Relaxed structures: P42/mnm TaO2(100) on Ia-3 Lu2O3(110)

10 cells of TaO2(100) on 2 of Lu2O3(110), with [010] along [001]; the film is strained by +3.5% and +1.5% in the plane and −3.5% along its normal. The learned potential PET-MAD placed the film on the substrate, for up to three pairs of terminations. DFT then relaxed up to 6 Å on each side of the interface, with the rest of the substrate held and the rest of the film rigid, and the same atoms of each slab alone.

The strained slab of P42/mnm TaO2(100) alone (100 O and 50 Ta atoms), relaxed in r2SCAN+rVV10:
150
Lattice="5.9118 8.3605 0 -11.8235 8.3605 0 0 0 25.6" pbc="T T F"
O -6.912 7.925 6.716
O -1.605 10.413 6.712
O -2.341 4.532 6.774
O 2.987 7.065 6.816
O -0.233 2.354 7.135
O -5.023 5.598 7.141
O -9.675 9.102 7.099
O -4.369 11.556 7.099
O -6.72 13.227 7.106
O 0.373 8.136 7.159
Ta -1.156 3.837 8.104
Ta 4.175 6.317 8.119
Ta -5.844 7.078 8.089
Ta -8.01 8.681 8.112
Ta -0.513 9.605 8.092
Ta -2.694 11.18 8.104
Ta 1.201 1.885 8.232
Ta -3.435 5.263 8.214
Ta -5.3 12.735 8.212
Ta 1.915 7.807 8.272
O -3.938 7.139 8.931
O -3.365 12.992 8.93
O 0.8 3.779 8.969
O -1.538 5.593 9.005
O -6.216 8.902 9.015
O 1.366 9.685 8.969
O -8.688 10.479 8.99
O -0.883 11.411 9.004
O -5.679 14.627 8.957
O 3.86 8.029 9.061
O -1.887 2.523 9.341
O 3.421 5.003 9.314
O -8.991 7.524 9.318
O -3.646 10.04 9.35
O -6.64 5.858 9.375
O -1.309 8.377 9.36
O 0.436 0.717 9.494
O -4.32 4.11 9.479
O 1 6.606 9.468
O -6.077 11.593 9.493
Ta -3.107 8.309 10.442
Ta -2.541 14.168 10.441
Ta 1.699 4.87 10.476
Ta -0.865 6.711 10.524
Ta 4.463 9.232 10.532
Ta -5.352 9.865 10.543
Ta 2.304 10.735 10.48
Ta -7.961 11.696 10.489
Ta -0.275 12.553 10.53
Ta -4.79 15.701 10.493
O -0.213 4.962 11.462
O -2.591 6.562 11.524
O 5.189 7.415 11.477
O -4.91 8.191 11.529
O -7.223 9.928 11.474
O 0.383 10.825 11.471
O -2.011 12.422 11.523
O -4.348 14.046 11.519
O 2.137 3.194 11.554
O 2.724 9.073 11.585
O -0.445 1.992 11.807
O -2.881 3.657 11.823
O -5.197 5.332 11.803
O 2.47 6.159 11.8
O -7.585 7.007 11.811
O 0.126 7.862 11.788
O -9.938 8.648 11.805
O -2.254 9.503 11.828
O -4.624 11.196 11.808
O -6.995 12.84 11.81
Ta 1.307 2.008 12.875
Ta -1.058 3.68 12.875
Ta -3.423 5.353 12.875
Ta 4.263 6.189 12.875
Ta -5.787 7.025 12.875
Ta 1.898 7.861 12.875
Ta -8.152 8.697 12.875
Ta -0.467 9.533 12.875
Ta -2.831 11.205 12.875
Ta -5.196 12.877 12.875
O 0.729 3.695 13.972
O -1.636 5.367 13.972
O -4.001 7.039 13.972
O 3.684 7.875 13.972
O -6.366 8.711 13.972
O 1.32 9.547 13.972
O -8.73 10.383 13.972
O -1.045 11.219 13.972
O -3.41 12.891 13.972
O -5.774 14.563 13.972
O 0.466 0.815 14.258
O -1.899 2.487 14.258
O -4.264 4.16 14.258
O 3.422 4.996 14.258
O -6.628 5.832 14.258
O 1.057 6.668 14.258
O -8.993 7.504 14.258
O -1.308 8.34 14.258
O -3.672 10.012 14.258
O -6.037 11.684 14.258
Ta 1.59 4.916 15.253
Ta -0.775 6.588 15.253
Ta -3.139 8.26 15.253
Ta 4.546 9.096 15.253
Ta -5.504 9.932 15.253
Ta 2.181 10.768 15.253
Ta -7.869 11.604 15.253
Ta -0.184 12.44 15.253
Ta -2.548 14.112 15.253
Ta -4.913 15.784 15.253
O 2.165 3.222 16.385
O -0.2 4.894 16.385
O -2.565 6.566 16.385
O 5.121 7.402 16.385
O -4.929 8.238 16.385
O 2.756 9.074 16.385
O -7.294 9.91 16.385
O 0.391 10.746 16.385
O -1.974 12.418 16.385
O -4.338 14.09 16.385
O -0.569 1.853 16.783
O -2.934 3.525 16.783
O -5.298 5.197 16.783
O 2.387 6.033 16.783
O -7.663 6.869 16.783
O 0.022 7.705 16.783
O -10.028 8.541 16.783
O -2.342 9.377 16.783
O -4.707 11.049 16.783
O -7.072 12.721 16.783
Ta 1.311 2.005 17.576
Ta -1.054 3.677 17.576
Ta -3.418 5.349 17.576
Ta 4.267 6.185 17.576
Ta -5.783 7.021 17.576
Ta 1.902 7.857 17.576
Ta -8.148 8.693 17.576
Ta -0.462 9.529 17.576
Ta -2.827 11.201 17.576
Ta -5.192 12.873 17.576
O 0.32 3.111 18.823
O -2.045 4.784 18.823
O -4.409 6.456 18.823
O 3.276 7.292 18.823
O -6.774 8.128 18.823
O 0.911 8.964 18.823
O -9.139 9.8 18.823
O -1.453 10.636 18.823
O -3.818 12.308 18.823
O -6.183 13.98 18.823
